Relaxed structures from a DFT study of Ru on C's site in C (Fd-3m)

They can include metastable forms and reference structures, such as a clean host or a free molecule. Learned potentials proposed many of the starting structures, and made any amorphous part.

A periodic cell (C215Ru), relaxed in HSE06:
216
Lattice="0 0 10.6793 0 -10.6793 0 10.6793 0 0" pbc="T T T"
C 4.16 -6.83 0.29
C 2.07 -4.74 0.29
C 0.441 -10.238 0.444
C 4.007 -10.239 0.443
C 7.572 -10.242 0.444
C 2.226 -8.466 0.446
C 5.819 -8.488 0.442
C 9.341 -8.459 0.444
C 0.434 -6.673 0.446
C 7.569 -6.677 0.443
C 5.796 -4.896 0.446
C 9.34 -4.892 0.443
C 0.411 -3.081 0.442
C 4.003 -3.104 0.446
C 7.568 -3.111 0.444
C 2.223 -1.331 0.443
C 5.789 -1.332 0.444
C 9.337 -1.328 0.444
C 3.115 -9.351 1.335
C 6.691 -9.361 1.333
C 10.218 -9.361 1.337
C 4.938 -7.608 1.318
C 8.455 -7.567 1.335
Ru 3.115 -5.785 1.335
C 6.681 -5.785 1.335
C 10.228 -5.785 1.335
C 1.291 -3.961 1.318
C 8.455 -4.002 1.335
C 3.115 -2.219 1.335
C 6.691 -2.208 1.337
C 10.218 -2.208 1.333
C 1.332 -0.445 1.335
C 4.897 -0.445 1.335
C 8.455 -0.445 1.335
C 1.291 -7.608 1.352
C 4.938 -3.961 1.352
C 2.223 -10.239 2.227
C 5.789 -10.238 2.225
C 9.337 -10.242 2.225
C 0.411 -8.488 2.228
C 4.003 -8.466 2.223
C 7.568 -8.459 2.225
C 5.796 -6.673 2.223
C 9.34 -6.677 2.227
C 0.434 -4.896 2.223
C 7.569 -4.893 2.227
C 2.226 -3.104 2.223
C 5.819 -3.081 2.228
C 9.341 -3.111 2.225
C 0.441 -1.332 2.225
C 4.007 -1.331 2.227
C 7.572 -1.328 2.225
C 2.07 -6.83 2.38
C 4.16 -4.74 2.38
C 1.327 -9.359 3.122
C 4.896 -9.348 3.115
C 8.453 -9.348 3.117
C 6.678 -7.565 3.115
C 10.22 -7.572 3.122
C 8.455 -5.785 3.117
C 6.689 -3.997 3.122
C 10.231 -4.004 3.115
C 1.334 -2.222 3.115
C 4.902 -2.21 3.122
C 8.457 -2.222 3.117
C 3.115 -0.445 3.117
C 6.678 -0.443 3.117
C 10.231 -0.447 3.117
C 3.098 -7.608 3.158
C 1.291 -5.802 3.158
C 4.938 -5.767 3.158
C 3.132 -3.961 3.158
C 0.44 -10.241 4.009
C 4.005 -10.238 4.009
C 7.564 -10.234 4.006
C 2.222 -8.488 4.039
C 5.784 -8.454 4.004
C 9.338 -8.459 4.009
C 0.411 -6.678 4.039
C 4.003 -6.673 4.016
C 7.568 -6.675 4.009
C 2.226 -4.896 4.016
C 5.819 -4.892 4.039
C 9.341 -4.894 4.009
C 0.446 -3.115 4.004
C 4.008 -3.081 4.039
C 7.571 -3.11 4.009
C 2.224 -1.332 4.009
C 5.789 -1.328 4.009
C 9.345 -1.335 4.006
C 3.113 -9.361 4.911
C 6.675 -9.344 4.895
C 10.232 -9.347 4.897
C 1.327 -7.572 4.909
C 4.896 -7.565 4.898
C 8.453 -7.567 4.898
C 3.115 -5.785 4.901
C 6.691 -5.782 4.911
C 10.218 -5.787 4.911
C 1.334 -4.004 4.898
C 4.903 -3.997 4.909
C 8.457 -4.002 4.898
C 3.117 -2.208 4.911
C 6.677 -2.222 4.897
C 10.234 -2.225 4.895
C 1.333 -0.447 4.898
C 4.897 -0.443 4.898
C 8.455 -0.445 4.896
C 2.224 -10.242 5.792
C 5.786 -10.234 5.784
C 9.343 -10.236 5.786
C 0.44 -8.459 5.791
C 4.005 -8.459 5.788
C 7.564 -8.456 5.784
C 2.223 -6.677 5.789
C 5.789 -6.675 5.788
C 9.337 -6.675 5.792
C 0.441 -4.894 5.788
C 4.007 -4.892 5.789
C 7.572 -4.894 5.792
C 2.224 -3.111 5.788
C 5.789 -3.11 5.791
C 9.345 -3.113 5.784
C 0.444 -1.335 5.784
C 4.005 -1.328 5.792
C 7.566 -1.334 5.786
C 1.333 -9.348 6.676
C 4.897 -9.348 6.673
C 8.455 -9.346 6.675
C 3.115 -7.567 6.675
C 6.678 -7.567 6.673
C 10.231 -7.567 6.676
C 1.332 -5.785 6.675
C 4.897 -5.785 6.675
C 8.455 -5.785 6.675
C 3.115 -4.002 6.675
C 6.678 -4.002 6.676
C 10.231 -4.002 6.673
C 1.333 -2.222 6.673
C 4.897 -2.222 6.676
C 8.455 -2.224 6.675
C 3.115 -0.445 6.675
C 6.676 -0.445 6.675
C 10.233 -0.445 6.675
C 0.444 -10.234 7.565
C 4.005 -10.242 7.557
C 7.566 -10.236 7.563
C 2.224 -8.459 7.561
C 5.789 -8.459 7.558
C 9.345 -8.456 7.565
C 0.441 -6.675 7.561
C 4.007 -6.677 7.56
C 7.572 -6.675 7.557
C 2.223 -4.893 7.56
C 5.789 -4.894 7.561
C 9.337 -4.894 7.557
C 0.44 -3.11 7.558
C 4.005 -3.111 7.561
C 7.564 -3.113 7.565
C 2.224 -1.328 7.557
C 5.786 -1.335 7.565
C 9.343 -1.334 7.563
C 3.117 -9.361 8.438
C 4.903 -7.572 8.44
C 3.115 -5.785 8.448
C 6.691 -5.787 8.438
C 10.218 -5.782 8.438
C 1.327 -3.997 8.44
C 3.113 -2.208 8.438
C 6.677 -9.347 8.452
C 10.234 -9.344 8.454
C 1.334 -7.565 8.451
C 8.457 -7.567 8.451
C 4.896 -4.004 8.451
C 8.453 -4.002 8.451
C 6.675 -2.225 8.454
C 10.232 -2.222 8.452
C 1.333 -0.443 8.451
C 4.897 -0.447 8.451
C 8.455 -0.445 8.453
C 2.224 -10.238 9.34
C 5.789 -10.241 9.34
C 9.345 -10.234 9.343
C 0.446 -8.454 9.345
C 4.008 -8.488 9.31
C 7.571 -8.459 9.34
C 2.226 -6.673 9.333
C 5.819 -6.678 9.31
C 9.341 -6.675 9.34
C 0.411 -4.892 9.311
C 4.003 -4.896 9.333
C 7.568 -4.894 9.34
C 2.222 -3.081 9.311
C 5.784 -3.115 9.345
C 9.338 -3.11 9.34
C 0.44 -1.328 9.34
C 4.005 -1.332 9.34
C 7.564 -1.335 9.343
C 4.903 -9.359 10.227
C 1.334 -9.348 10.234
C 8.457 -9.348 10.232
C 3.132 -7.608 10.191
C 6.689 -7.572 10.227
C 10.231 -7.565 10.234
C 1.291 -5.767 10.191
C 4.938 -5.802 10.191
C 8.455 -5.785 10.232
C 3.098 -3.961 10.191
C 6.678 -4.004 10.234
C 10.22 -3.997 10.227
C 1.327 -2.21 10.227
C 4.895 -2.222 10.234
C 8.453 -2.222 10.232
C 3.115 -0.445 10.232
C 6.678 -0.447 10.232
C 10.231 -0.443 10.232

A periodic cell (C215Ru, charge +1, net moment 1 μB), relaxed in HSE06:
216
Lattice="0 0 10.6793 0 -10.6793 0 10.6793 0 0" pbc="T T T"
C 4.177 -6.83 0.289
C 2.052 -4.739 0.29
C 0.441 -10.238 0.445
C 4.007 -10.239 0.443
C 7.572 -10.242 0.444
C 2.224 -8.467 0.448
C 5.822 -8.489 0.439
C 9.34 -8.46 0.444
C 0.424 -6.675 0.444
C 7.571 -6.678 0.442
C 5.806 -4.894 0.444
C 9.338 -4.892 0.442
C 0.408 -3.08 0.439
C 4.006 -3.102 0.448
C 7.569 -3.109 0.444
C 2.222 -1.331 0.443
C 5.789 -1.331 0.445
C 9.337 -1.327 0.444
C 3.115 -9.352 1.335
C 6.692 -9.361 1.334
C 10.217 -9.361 1.336
C 1.284 -7.609 1.347
C 4.946 -7.609 1.323
C 8.454 -7.568 1.335
Ru 3.115 -5.785 1.335
C 6.687 -5.785 1.335
C 10.222 -5.785 1.335
C 1.284 -3.96 1.323
C 4.946 -3.96 1.347
C 8.455 -4.001 1.335
C 3.115 -2.218 1.335
C 6.692 -2.208 1.336
C 10.217 -2.208 1.334
C 1.332 -0.445 1.335
C 4.897 -0.445 1.335
C 8.455 -0.445 1.335
C 2.222 -10.239 2.227
C 5.789 -10.238 2.225
C 9.337 -10.242 2.226
C 0.408 -8.489 2.231
C 4.006 -8.467 2.221
C 7.569 -8.46 2.226
C 5.806 -6.675 2.226
C 9.338 -6.678 2.228
C 0.424 -4.894 2.226
C 7.571 -4.892 2.228
C 2.224 -3.102 2.221
C 5.822 -3.08 2.231
C 9.34 -3.109 2.226
C 0.441 -1.331 2.225
C 4.007 -1.331 2.227
C 7.572 -1.327 2.226
C 2.052 -6.83 2.38
C 4.177 -4.739 2.38
C 1.326 -9.358 3.121
C 4.897 -9.348 3.116
C 8.453 -9.349 3.118
C 6.682 -7.568 3.118
C 10.217 -7.573 3.123
C 8.454 -5.785 3.119
C 6.692 -3.996 3.123
C 10.227 -4.002 3.118
C 1.333 -2.221 3.116
C 4.903 -2.211 3.121
C 8.456 -2.221 3.118
C 3.115 -0.445 3.117
C 6.678 -0.443 3.117
C 10.231 -0.447 3.117
C 3.107 -7.6 3.15
C 1.284 -5.797 3.159
C 4.946 -5.773 3.159
C 3.123 -3.969 3.15
C 0.44 -10.241 4.01
C 4.005 -10.237 4.008
C 7.564 -10.235 4.007
C 2.218 -8.483 4.034
C 5.786 -8.455 4.005
C 9.337 -8.46 4.011
C 0.407 -6.68 4.039
C 4.006 -6.671 4.017
C 7.569 -6.676 4.01
C 2.224 -4.898 4.017
C 5.822 -4.889 4.039
C 9.34 -4.894 4.01
C 0.444 -3.115 4.005
C 4.011 -3.086 4.034
C 7.572 -3.109 4.011
C 2.224 -1.332 4.008
C 5.789 -1.329 4.01
C 9.345 -1.335 4.007
C 3.114 -9.358 4.908
C 6.675 -9.345 4.895
C 10.232 -9.348 4.898
C 1.326 -7.571 4.909
C 4.897 -7.566 4.899
C 8.453 -7.568 4.899
C 3.115 -5.785 4.902
C 6.692 -5.783 4.912
C 10.217 -5.786 4.912
C 1.333 -4.003 4.899
C 4.903 -3.998 4.909
C 8.456 -4.002 4.899
C 3.116 -2.212 4.908
C 6.677 -2.222 4.898
C 10.234 -2.224 4.895
C 1.333 -0.447 4.898
C 4.897 -0.443 4.898
C 8.455 -0.445 4.896
C 2.224 -10.24 5.791
C 5.786 -10.234 5.785
C 9.343 -10.236 5.786
C 0.44 -8.46 5.791
C 4.005 -8.458 5.787
C 7.564 -8.456 5.785
C 2.222 -6.677 5.789
C 5.789 -6.675 5.788
C 9.337 -6.676 5.792
C 0.441 -4.894 5.788
C 4.007 -4.892 5.789
C 7.572 -4.894 5.792
C 2.224 -3.111 5.787
C 5.789 -3.11 5.791
C 9.345 -3.113 5.785
C 0.444 -1.335 5.785
C 4.006 -1.329 5.791
C 7.566 -1.334 5.786
C 1.333 -9.348 6.676
C 4.897 -9.348 6.673
C 8.454 -9.346 6.675
C 3.115 -7.567 6.675
C 6.678 -7.567 6.673
C 10.231 -7.567 6.676
C 1.332 -5.785 6.675
C 4.897 -5.785 6.675
C 8.455 -5.785 6.675
C 3.115 -4.002 6.675
C 6.678 -4.002 6.676
C 10.231 -4.002 6.673
C 1.333 -2.222 6.673
C 4.897 -2.222 6.676
C 8.455 -2.223 6.675
C 3.115 -0.445 6.675
C 6.676 -0.445 6.675
C 10.233 -0.445 6.675
C 0.444 -10.234 7.565
C 4.006 -10.24 7.559
C 7.566 -10.236 7.563
C 2.224 -8.458 7.562
C 5.789 -8.46 7.558
C 9.345 -8.456 7.564
C 0.441 -6.675 7.561
C 4.007 -6.677 7.56
C 7.572 -6.676 7.557
C 2.222 -4.892 7.56
C 5.789 -4.894 7.561
C 9.337 -4.894 7.557
C 0.44 -3.11 7.558
C 4.005 -3.111 7.562
C 7.564 -3.113 7.564
C 2.224 -1.329 7.559
C 5.786 -1.335 7.565
C 9.343 -1.334 7.563
C 3.116 -9.358 8.441
C 4.903 -7.571 8.44
C 3.115 -5.785 8.447
C 6.692 -5.786 8.438
C 10.217 -5.783 8.438
C 1.326 -3.998 8.441
C 3.114 -2.212 8.441
C 6.677 -9.348 8.451
C 10.234 -9.345 8.454
C 1.333 -7.566 8.451
C 8.456 -7.568 8.45
C 4.897 -4.003 8.451
C 8.453 -4.002 8.45
C 6.675 -2.224 8.454
C 10.232 -2.222 8.451
C 1.333 -0.443 8.451
C 4.897 -0.447 8.451
C 8.455 -0.445 8.453
C 2.224 -10.237 9.341
C 5.789 -10.241 9.339
C 9.345 -10.235 9.342
C 0.444 -8.455 9.344
C 4.011 -8.483 9.316
C 7.572 -8.46 9.339
C 2.224 -6.671 9.332
C 5.822 -6.68 9.31
C 9.34 -6.676 9.339
C 0.408 -4.889 9.31
C 4.006 -4.898 9.332
C 7.569 -4.894 9.339
C 2.218 -3.086 9.316
C 5.786 -3.115 9.344
C 9.337 -3.109 9.339
C 0.44 -1.329 9.339
C 4.005 -1.332 9.341
C 7.564 -1.335 9.342
C 4.903 -9.358 10.228
C 1.333 -9.348 10.233
C 8.456 -9.349 10.231
C 3.123 -7.6 10.199
C 6.692 -7.573 10.226
C 10.227 -7.568 10.231
C 1.284 -5.773 10.19
C 4.946 -5.797 10.19
C 8.455 -5.785 10.23
C 3.107 -3.969 10.199
C 6.682 -4.002 10.231
C 10.217 -3.996 10.226
C 1.327 -2.211 10.228
C 4.897 -2.221 10.233
C 8.453 -2.221 10.231
C 3.115 -0.445 10.232
C 6.678 -0.447 10.232
C 10.231 -0.443 10.232

A periodic cell (C215Ru, charge -1, net moment 1 μB), relaxed in HSE06:
216
Lattice="0 0 10.6793 0 -10.6793 0 10.6793 0 0" pbc="T T T"
C 1.981 -4.651 0.201
C 4.151 -6.821 0.331
C 0.441 -10.236 0.444
C 4.007 -10.238 0.444
C 7.571 -10.241 0.445
C 2.229 -8.464 0.448
C 5.818 -8.488 0.447
C 9.342 -8.458 0.444
C 0.438 -6.672 0.445
C 7.568 -6.677 0.444
C 5.794 -4.898 0.448
C 9.339 -4.892 0.442
C 0.397 -3.067 0.444
C 4.002 -3.108 0.445
C 7.566 -3.111 0.444
C 2.222 -1.329 0.442
C 5.788 -1.332 0.444
C 9.331 -1.322 0.445
Ru 3.029 -5.699 1.249
C 6.692 -9.362 1.333
C 10.22 -9.359 1.338
C 3.117 -9.349 1.337
C 4.935 -7.605 1.321
C 8.455 -7.567 1.335
C 6.679 -5.787 1.337
C 10.231 -5.784 1.334
C 8.453 -4.003 1.335
C 1.277 -3.947 1.315
C 3.114 -2.222 1.334
C 6.689 -2.21 1.338
C 10.208 -2.198 1.331
C 1.333 -0.444 1.335
C 4.897 -0.446 1.335
C 8.452 -0.442 1.334
C 1.304 -7.604 1.358
C 4.935 -3.974 1.358
C 2.224 -10.238 2.227
C 5.789 -10.239 2.226
C 9.338 -10.24 2.225
C 0.417 -8.484 2.227
C 4.007 -8.464 2.226
C 7.569 -8.459 2.226
C 5.794 -6.676 2.226
C 9.343 -6.676 2.226
C 0.438 -4.895 2.222
C 7.568 -4.894 2.227
C 2.225 -3.108 2.222
C 5.814 -3.087 2.227
C 9.34 -3.109 2.225
C 0.44 -1.33 2.225
C 4.006 -1.334 2.226
C 7.57 -1.328 2.225
C 2.111 -6.821 2.371
C 4.151 -4.781 2.371
C 1.33 -9.357 3.123
C 4.896 -9.349 3.116
C 8.454 -9.347 3.117
C 6.679 -7.565 3.116
C 10.224 -7.571 3.121
C 8.455 -5.785 3.117
C 6.687 -4 3.123
C 10.232 -4.005 3.114
C 1.335 -2.222 3.114
C 4.901 -2.214 3.121
C 8.455 -2.222 3.117
C 3.115 -0.446 3.117
C 6.677 -0.444 3.117
C 10.232 -0.446 3.117
C 3.101 -7.605 3.155
C 1.304 -5.808 3.154
C 4.935 -5.771 3.155
C 3.138 -3.974 3.154
C 0.442 -10.239 4.008
C 4.006 -10.239 4.009
C 7.564 -10.234 4.006
C 2.227 -8.488 4.038
C 5.785 -8.455 4.005
C 9.34 -8.458 4.008
C 0.417 -6.676 4.034
C 4.007 -6.676 4.014
C 7.569 -6.676 4.009
C 2.229 -4.898 4.014
C 5.818 -4.897 4.038
C 9.342 -4.894 4.008
C 0.446 -3.116 4.003
C 4.007 -3.087 4.034
C 7.57 -3.112 4.008
C 2.224 -1.332 4.008
C 5.788 -1.33 4.008
C 9.345 -1.335 4.005
C 3.113 -9.362 4.912
C 6.675 -9.345 4.895
C 10.233 -9.346 4.896
C 1.33 -7.573 4.907
C 4.896 -7.565 4.899
C 8.454 -7.567 4.897
C 3.117 -5.787 4.899
C 6.692 -5.783 4.912
C 10.22 -5.788 4.909
C 1.336 -4.006 4.896
C 4.903 -4 4.907
C 8.456 -4.003 4.897
C 3.118 -2.21 4.909
C 6.677 -2.223 4.896
C 10.234 -2.225 4.893
C 1.333 -0.446 4.897
C 4.897 -0.444 4.897
C 8.455 -0.445 4.895
C 2.225 -10.241 5.791
C 5.786 -10.234 5.784
C 9.344 -10.235 5.785
C 0.442 -8.458 5.79
C 4.006 -8.459 5.789
C 7.564 -8.456 5.784
C 2.224 -6.677 5.788
C 5.789 -6.676 5.789
C 9.338 -6.675 5.79
C 0.441 -4.894 5.786
C 4.007 -4.894 5.788
C 7.571 -4.895 5.791
C 2.224 -3.111 5.786
C 5.788 -3.112 5.79
C 9.344 -3.113 5.782
C 0.443 -1.334 5.782
C 4.005 -1.328 5.79
C 7.565 -1.334 5.785
C 1.333 -9.347 6.676
C 4.897 -9.347 6.674
C 8.455 -9.345 6.674
C 3.115 -7.567 6.675
C 6.677 -7.567 6.674
C 10.232 -7.567 6.675
C 1.333 -5.785 6.673
C 4.897 -5.785 6.675
C 8.452 -5.784 6.672
C 3.115 -4.003 6.673
C 6.677 -4.003 6.676
C 10.229 -4.002 6.669
C 1.332 -2.22 6.669
C 4.897 -2.222 6.675
C 8.454 -2.224 6.674
C 3.114 -0.442 6.672
C 6.675 -0.445 6.674
C 10.233 -0.444 6.674
C 0.443 -10.232 7.564
C 4.005 -10.24 7.557
C 7.565 -10.235 7.564
C 2.224 -8.458 7.561
C 5.788 -8.458 7.56
C 9.345 -8.455 7.565
C 0.44 -6.674 7.559
C 4.006 -6.676 7.563
C 7.57 -6.675 7.557
C 2.222 -4.892 7.559
C 5.788 -4.894 7.561
C 9.331 -4.894 7.551
C 0.439 -3.109 7.554
C 4.005 -3.109 7.559
C 7.562 -3.113 7.564
C 2.225 -1.322 7.551
C 5.785 -1.335 7.565
C 9.343 -1.333 7.563
C 3.118 -9.359 8.44
C 4.901 -7.571 8.444
C 6.689 -5.788 8.44
C 10.208 -5.781 8.428
C 1.325 -3.995 8.434
C 8.449 -4.002 8.449
C 3.111 -2.198 8.428
C 1.332 -0.44 8.449
C 6.677 -9.346 8.453
C 10.234 -9.343 8.454
C 1.335 -7.564 8.452
C 8.455 -7.567 8.452
C 3.114 -5.784 8.451
C 4.894 -4.005 8.452
C 6.673 -2.225 8.454
C 10.231 -2.221 8.451
C 4.897 -0.446 8.452
C 8.454 -0.444 8.453
C 2.224 -10.236 9.34
C 5.788 -10.239 9.341
C 9.344 -10.232 9.343
C 0.446 -8.453 9.345
C 4.007 -8.484 9.316
C 7.57 -8.458 9.341
C 2.225 -6.672 9.337
C 5.814 -6.676 9.316
C 9.34 -6.674 9.339
C 0.397 -4.894 9.297
C 4.002 -4.895 9.337
C 7.566 -4.894 9.34
C 2.225 -3.067 9.297
C 5.783 -3.116 9.345
C 9.334 -3.109 9.339
C 0.439 -1.325 9.339
C 4.005 -1.33 9.339
C 7.562 -1.334 9.343
C 4.903 -9.357 10.229
C 1.336 -9.346 10.235
C 8.456 -9.347 10.232
C 3.138 -7.604 10.203
C 6.687 -7.573 10.229
C 10.232 -7.564 10.235
C 1.277 -5.765 10.176
C 4.935 -5.808 10.203
C 8.453 -5.785 10.232
C 6.676 -4.006 10.235
C 10.214 -3.995 10.224
C 3.095 -3.947 10.176
C 1.325 -2.205 10.224
C 4.894 -2.222 10.235
C 8.449 -2.22 10.231
C 3.115 -0.444 10.232
C 6.677 -0.446 10.232
C 10.23 -0.44 10.231

A periodic cell (C215Ru), relaxed in HSE06:
216
Lattice="0 0 10.6793 0 -10.6793 0 10.6793 0 0" pbc="T T T"
C 4.16 -6.83 0.289
C 2.07 -4.74 0.289
C 0.441 -10.238 0.443
C 4.007 -10.239 0.442
C 7.572 -10.242 0.443
C 2.227 -8.466 0.445
C 5.819 -8.489 0.441
C 9.342 -8.459 0.443
C 0.434 -6.673 0.445
C 7.569 -6.677 0.442
C 5.796 -4.896 0.445
C 9.341 -4.893 0.442
C 0.412 -3.081 0.441
C 4.004 -3.104 0.445
C 7.568 -3.111 0.443
C 2.223 -1.331 0.442
C 5.789 -1.332 0.443
C 9.337 -1.328 0.443
C 3.115 -9.351 1.334
C 6.692 -9.361 1.331
C 10.218 -9.361 1.336
C 4.939 -7.608 1.316
C 8.455 -7.567 1.334
Ru 3.115 -5.785 1.334
C 6.681 -5.785 1.334
C 10.229 -5.785 1.334
C 1.292 -3.961 1.316
C 8.455 -4.002 1.334
C 3.115 -2.219 1.334
C 6.692 -2.208 1.336
C 10.218 -2.208 1.331
C 1.333 -0.445 1.334
C 4.898 -0.445 1.334
C 8.455 -0.445 1.334
C 1.292 -7.608 1.351
C 4.939 -3.961 1.351
C 2.223 -10.239 2.226
C 5.789 -10.238 2.224
C 9.337 -10.242 2.224
C 0.412 -8.489 2.227
C 4.004 -8.466 2.222
C 7.568 -8.459 2.224
C 5.796 -6.673 2.222
C 9.341 -6.677 2.226
C 0.434 -4.896 2.222
C 7.569 -4.893 2.226
C 2.227 -3.104 2.222
C 5.819 -3.081 2.227
C 9.342 -3.111 2.224
C 0.441 -1.332 2.224
C 4.007 -1.331 2.226
C 7.572 -1.328 2.224
C 2.07 -6.83 2.379
C 4.16 -4.74 2.379
C 1.328 -9.359 3.121
C 4.896 -9.348 3.114
C 8.453 -9.348 3.116
C 6.678 -7.565 3.114
C 10.22 -7.572 3.121
C 8.455 -5.785 3.116
C 6.69 -3.997 3.121
C 10.231 -4.004 3.114
C 1.335 -2.222 3.114
C 4.903 -2.21 3.121
C 8.457 -2.222 3.116
C 3.115 -0.445 3.116
C 6.678 -0.443 3.116
C 10.231 -0.447 3.116
C 3.098 -7.608 3.157
C 1.292 -5.802 3.157
C 4.939 -5.768 3.157
C 3.132 -3.961 3.157
C 0.441 -10.241 4.008
C 4.006 -10.238 4.008
C 7.565 -10.234 4.005
C 2.222 -8.489 4.037
C 5.785 -8.454 4.003
C 9.338 -8.459 4.008
C 0.412 -6.678 4.037
C 4.004 -6.673 4.015
C 7.568 -6.675 4.008
C 2.227 -4.896 4.015
C 5.819 -4.892 4.037
C 9.342 -4.894 4.008
C 0.446 -3.115 4.003
C 4.008 -3.081 4.037
C 7.571 -3.11 4.008
C 2.225 -1.332 4.008
C 5.79 -1.329 4.008
C 9.345 -1.335 4.005
C 3.113 -9.361 4.91
C 6.675 -9.345 4.894
C 10.232 -9.347 4.896
C 1.328 -7.572 4.908
C 4.896 -7.565 4.897
C 8.453 -7.567 4.897
C 3.115 -5.785 4.9
C 6.692 -5.782 4.91
C 10.218 -5.787 4.91
C 1.335 -4.004 4.897
C 4.903 -3.997 4.908
C 8.457 -4.003 4.897
C 3.118 -2.208 4.91
C 6.678 -2.222 4.896
C 10.235 -2.225 4.894
C 1.333 -0.447 4.897
C 4.897 -0.443 4.897
C 8.455 -0.445 4.895
C 2.225 -10.242 5.791
C 5.786 -10.234 5.783
C 9.344 -10.236 5.785
C 0.441 -8.459 5.79
C 4.006 -8.459 5.787
C 7.565 -8.456 5.783
C 2.223 -6.677 5.788
C 5.789 -6.675 5.787
C 9.337 -6.675 5.791
C 0.441 -4.894 5.787
C 4.007 -4.893 5.788
C 7.572 -4.894 5.791
C 2.225 -3.111 5.787
C 5.79 -3.11 5.79
C 9.345 -3.114 5.783
C 0.444 -1.335 5.783
C 4.006 -1.328 5.791
C 7.566 -1.334 5.785
C 1.333 -9.348 6.675
C 4.897 -9.348 6.671
C 8.455 -9.346 6.673
C 3.115 -7.567 6.673
C 6.678 -7.567 6.671
C 10.231 -7.567 6.675
C 1.333 -5.785 6.673
C 4.898 -5.785 6.673
C 8.455 -5.785 6.673
C 3.115 -4.002 6.673
C 6.678 -4.003 6.675
C 10.231 -4.003 6.671
C 1.333 -2.222 6.671
C 4.897 -2.222 6.675
C 8.455 -2.224 6.673
C 3.115 -0.445 6.673
C 6.676 -0.445 6.673
C 10.234 -0.445 6.673
C 0.444 -10.234 7.564
C 4.006 -10.242 7.556
C 7.566 -10.236 7.562
C 2.225 -8.459 7.56
C 5.79 -8.459 7.557
C 9.345 -8.456 7.564
C 0.441 -6.675 7.56
C 4.007 -6.677 7.559
C 7.572 -6.675 7.556
C 2.223 -4.893 7.559
C 5.789 -4.894 7.56
C 9.337 -4.894 7.556
C 0.441 -3.11 7.557
C 4.006 -3.111 7.56
C 7.565 -3.114 7.564
C 2.225 -1.328 7.556
C 5.786 -1.335 7.564
C 9.344 -1.334 7.562
C 3.118 -9.361 8.437
C 1.335 -7.565 8.45
C 4.903 -7.572 8.439
C 3.115 -5.785 8.447
C 6.692 -5.787 8.437
C 10.218 -5.782 8.437
C 1.328 -3.997 8.439
C 4.896 -4.004 8.45
C 3.113 -2.208 8.437
C 6.678 -9.347 8.451
C 10.235 -9.345 8.453
C 8.457 -7.567 8.45
C 8.453 -4.003 8.45
C 6.675 -2.225 8.453
C 10.232 -2.222 8.451
C 1.333 -0.443 8.45
C 4.897 -0.447 8.45
C 8.455 -0.445 8.452
C 2.225 -10.238 9.339
C 5.79 -10.241 9.339
C 9.345 -10.234 9.342
C 0.446 -8.454 9.344
C 4.008 -8.489 9.309
C 7.571 -8.459 9.339
C 2.227 -6.673 9.332
C 5.819 -6.678 9.309
C 9.342 -6.675 9.339
C 0.412 -4.892 9.309
C 4.004 -4.896 9.332
C 7.568 -4.894 9.339
C 2.222 -3.081 9.309
C 5.785 -3.115 9.344
C 9.338 -3.11 9.339
C 0.441 -1.329 9.339
C 4.006 -1.332 9.339
C 7.565 -1.335 9.342
C 4.903 -9.359 10.225
C 1.335 -9.348 10.232
C 8.457 -9.348 10.231
C 3.132 -7.608 10.19
C 6.69 -7.572 10.225
C 10.231 -7.565 10.232
C 1.292 -5.768 10.19
C 4.939 -5.802 10.19
C 8.455 -5.785 10.231
C 3.098 -3.961 10.19
C 6.678 -4.004 10.232
C 10.22 -3.997 10.225
C 1.328 -2.21 10.225
C 4.896 -2.222 10.232
C 8.453 -2.222 10.231
C 3.115 -0.445 10.231
C 6.678 -0.447 10.231
C 10.231 -0.443 10.231
